Relaxed structures: In0.9375Ga0.0625As/In0.1875Al0.8125As0.1875Sb0.8125 on In0.875Al0.125As(001)

Each layer is strained to the substrate's lattice, and an alloy is one quasirandom cell.

Bulk In0.1875Al0.8125As0.1875Sb0.8125, strained in its (001) plane (13 Al, 3 As, 3 In and 13 Sb atoms), relaxed in r2SCAN+rVV10:
32
Lattice="8.5334 0 0 0 8.5334 0 0 0 12.4723" pbc="T T T"
In 0.004 0.092 0.652
Al 0.013 4.148 0.656
Al 4.254 0.037 0.762
Al 4.251 4.233 0.785
Sb 6.433 4.148 2.24
Sb 6.349 0.145 2.341
Sb 2.099 4.225 2.314
Sb 2.174 0.032 2.429
Al 2.149 6.347 3.903
In 6.381 6.385 3.859
Al 2.046 2.186 4.012
Al 6.486 2.184 3.997
As 8.517 2.258 5.421
Sb 4.282 2.167 5.495
Sb 0.061 6.289 5.487
Sb 4.205 6.364 5.59
In 0.007 0.104 6.948
Al 8.445 4.157 7.04
Al 4.259 0.037 7.062
Al 4.373 4.222 7.155
Sb 2.114 4.223 8.56
As 6.435 4.215 8.561
Sb 6.356 0.023 8.656
Sb 2.178 0.053 8.673
Al 6.394 6.259 10.016
Al 6.476 2.25 10.124
Al 2.152 6.369 10.106
Al 2.043 2.18 10.219
As 8.515 2.237 11.566
Sb 8.517 6.297 11.588
Sb 4.271 2.16 11.652
Sb 4.294 6.375 11.688

A superlattice of the two layers (19 Al, 28 As, 1 Ga, 28 In and 20 Sb atoms), relaxed in r2SCAN:
96
Lattice="8.5334 0 0 0 8.5334 0 0 0 36.9633" pbc="T T T"
In 0.02 0.101 0.71
In 0.022 4.157 0.706
In 4.246 0.024 0.78
In 4.241 4.234 0.815
As 6.419 0.026 2.251
As 2.113 0.053 2.309
As 2.102 4.216 2.322
As 6.427 4.241 2.258
In 6.401 2.131 3.824
In 2.108 6.405 3.78
In 6.426 6.403 3.761
In 2.13 2.131 3.913
As 4.274 6.4 5.28
As 8.527 6.402 5.328
As 4.3 2.134 5.395
As 8.497 2.134 5.401
In 4.294 4.307 6.876
In 8.505 4.297 6.892
In 4.294 8.494 6.875
In 8.505 8.506 6.891
As 2.136 4.273 8.371
As 2.135 8.53 8.367
As 6.396 4.373 8.467
As 6.398 8.431 8.462
In 2.132 2.132 9.89
In 6.402 2.133 9.887
In 2.129 6.404 9.894
Ga 6.403 6.406 9.886
As 4.372 6.414 11.302
As 8.427 6.403 11.32
As 4.27 2.125 11.405
As 8.53 2.135 11.421
In 4.298 4.301 12.86
In 8.5 4.3 12.909
In 4.297 8.505 12.902
In 8.503 8.504 12.91
As 2.157 4.313 14.369
As 2.137 8.496 14.403
As 6.373 4.281 14.455
As 6.396 8.524 14.481
In 2.15 2.152 15.861
In 6.38 2.145 15.98
In 2.166 6.39 15.974
In 6.367 6.393 16.015
As 0.043 2.224 17.425
As 4.217 2.126 17.502
As 0.016 6.311 17.478
As 4.25 6.417 17.611
Al 4.237 4.227 18.843
Al 0.032 4.251 18.824
In 0.052 0.013 18.886
Al 4.221 0.05 18.894
Sb 6.405 4.16 20.333
Sb 2.132 4.248 20.446
Sb 6.326 0.133 20.461
Sb 2.214 0.029 20.629
In 6.34 6.375 21.978
Al 2.048 2.21 22.141
Al 6.483 2.191 22.088
Al 2.179 6.338 22.062
As 8.507 2.266 23.524
Sb 4.291 2.178 23.607
Sb 0.045 6.288 23.58
Sb 4.21 6.368 23.751
In 0.004 0.104 25.044
Al 8.44 4.162 25.138
Al 4.265 0.056 25.181
Al 4.378 4.216 25.277
Sb 2.11 4.217 26.656
As 6.44 4.214 26.66
Sb 6.361 0.027 26.764
Sb 2.174 0.05 26.775
Al 6.394 6.253 28.105
Al 6.477 2.259 28.215
Al 2.155 6.361 28.2
Al 2.042 2.179 28.314
As 8.51 2.244 29.644
Sb 4.276 2.174 29.74
Sb 8.514 6.287 29.667
Sb 4.3 6.355 29.779
In 8.516 0.093 31.175
Al 0.012 4.144 31.209
Al 4.275 0.032 31.288
Al 4.254 4.228 31.375
Sb 6.454 4.13 32.82
Sb 2.173 0.032 32.898
Sb 6.349 0.129 32.886
Sb 2.078 4.214 32.88
Al 2.117 6.386 34.396
In 6.406 6.379 34.423
Al 2.031 2.129 34.528
Al 6.512 2.149 34.563
As 0.014 2.124 35.969
Sb 4.264 2.147 35.969
Sb 0.092 6.397 36.049
Sb 4.165 6.377 36.041
